Relaxed surfaces of CNTa2 (I41/amd)

Miller indices refer to the conventional cell with roughly a = 4.4 Å, c = 8.9 Å. A slab's termination, or an adsorbate's site, needn't be the most stable one. Unless it was free, the lattice is the bulk crystal's, which may come from another functional.

A (001) slab (6 C, 6 N and 12 Ta atoms), relaxed in r2SCAN:
24
Lattice="4.4274 0 0 0 4.4274 0 0 0 26.1872" pbc="T T F"
C 0 2.214 7.335
N 2.214 0 7.534
Ta 0 0 7.708
Ta 2.214 2.214 7.668
Ta 0 2.214 9.713
C 2.214 2.214 9.701
N 0 0 9.771
Ta 2.214 0 9.856
Ta 2.214 2.214 11.858
Ta 0 0 12.034
C 2.214 0 12.035
N 0 2.214 12.017
C 0 0 14.152
Ta 2.214 0 14.153
N 2.214 2.214 14.17
Ta 0 2.214 14.329
Ta 0 0 16.331
N 2.214 0 16.416
C 0 2.214 16.486
Ta 2.214 2.214 16.474
Ta 2.214 0 18.479
Ta 0 2.214 18.519
N 0 0 18.654
C 2.214 2.214 18.852

A (100) slab (10 C, 10 N and 20 Ta atoms), relaxed in r2SCAN:
40
Lattice="4.4274 0 0 0 8.9055 0 0 0 23.7549" pbc="T T F"
C 2.214 2.236 7.28
C 0 8.896 7.28
N 0 4.494 7.394
N 2.214 6.638 7.394
Ta 2.214 0.085 7.632
Ta 0 2.142 7.632
Ta 2.214 4.359 7.594
Ta 0 6.773 7.594
Ta 0 4.515 9.645
Ta 2.214 6.617 9.645
N 2.214 0.001 9.71
N 0 2.225 9.71
Ta 2.214 2.273 9.657
C 2.214 4.442 9.678
C 0 6.69 9.678
Ta 0 8.859 9.657
C 0 0 11.877
Ta 2.214 0.05 11.877
Ta 0 2.176 11.877
C 2.214 2.227 11.877
Ta 2.214 4.396 11.877
N 0 4.457 11.877
Ta 0 6.736 11.877
N 2.214 6.675 11.877
N 2.214 0.001 14.045
N 0 2.225 14.045
Ta 2.214 2.273 14.098
C 2.214 4.442 14.077
Ta 0 4.515 14.11
Ta 2.214 6.617 14.11
C 0 6.69 14.077
Ta 0 8.859 14.098
Ta 2.214 0.085 16.123
Ta 0 2.142 16.123
Ta 2.214 4.359 16.161
Ta 0 6.773 16.161
N 0 4.494 16.361
N 2.214 6.638 16.361
C 2.214 2.236 16.475
C 0 8.896 16.475

A (101) slab (6 C, 6 N and 12 Ta atoms), relaxed in r2SCAN:
24
Lattice="4.4274 0 0 -2.2137 4.9727 0 0 0 25.8024" pbc="T T F"
N 0 1.004 7.519
Ta 2.214 1.024 7.68
C 2.214 2.951 8.258
Ta 0 2.836 8.566
Ta 2.214 4.733 9.309
C 2.214 0.029 9.418
N 0 1.987 10.417
Ta 2.214 2.03 10.488
Ta 0 4.106 11.368
N 2.214 4.01 11.472
Ta 0 1.106 12.38
C 2.214 1.02 12.463
C 0 3.035 13.339
Ta 2.214 2.949 13.422
N 0 0.045 14.33
Ta 0 4.922 14.435
Ta 0 2.025 15.314
N 2.214 2.068 15.386
C 0 4.026 16.384
Ta 2.214 4.295 16.494
Ta 2.214 1.219 17.237
C 0 1.104 17.544
Ta 0 3.031 18.122
N 2.214 3.051 18.283

A (105) slab (14 C, 14 N and 28 Ta atoms), relaxed in r2SCAN:
56
Lattice="4.4274 0 0 -2.2137 11.9307 0 0 0 26.0537" pbc="T T F"
N 2.216 2.406 7.558
Ta -0.002 2.375 7.694
C 0.003 7.415 7.807
C 0.001 0.386 8.11
Ta 2.215 7.331 8.065
Ta 2.214 0.494 8.508
N 2.216 5.407 8.565
Ta 0.003 5.504 8.799
N 0.001 10.392 9.051
Ta 2.215 10.495 9.238
C 0 3.322 9.468
Ta 2.214 3.549 9.479
Ta 0.001 8.49 9.728
C 2.215 8.279 9.865
Ta 0 1.269 10.374
N 2.214 1.334 10.381
Ta 2.214 6.179 10.792
N -0.001 6.252 10.77
C 2.215 11.15 11.195
Ta 0.001 11.146 11.254
Ta -0.001 4.117 11.461
C 2.213 4.138 11.601
Ta 2.212 9.031 11.869
N -0.001 9.077 12.014
N 0 2.097 12.443
Ta 2.213 2.123 12.474
C 2.213 7.03 12.787
Ta 0 7.099 12.87
Ta 2.214 11.918 13.184
C 2.214 0.057 13.267
N 0 4.989 13.611
Ta 2.214 4.964 13.58
N 2.215 9.94 14.04
Ta 0.002 9.986 14.185
C 2.214 2.948 14.452
Ta 0.001 2.969 14.593
Ta 2.213 7.871 14.8
C -0.001 7.867 14.858
N 0.001 0.835 15.284
Ta 2.213 0.907 15.262
Ta 0 5.818 15.68
N 2.213 5.753 15.673
C -0.001 10.738 16.189
Ta 2.212 10.527 16.326
Ta 2.214 3.537 16.575
C 0 3.765 16.586
Ta -0.002 8.522 16.816
N 2.213 8.625 17.003
Ta -0.003 1.583 17.255
N 2.212 1.68 17.488
Ta 2.213 6.593 17.546
C -0.001 6.7 17.944
Ta -0.002 11.686 17.989
C 2.211 11.602 18.247
Ta 0.002 4.711 18.36
N 2.211 4.68 18.496
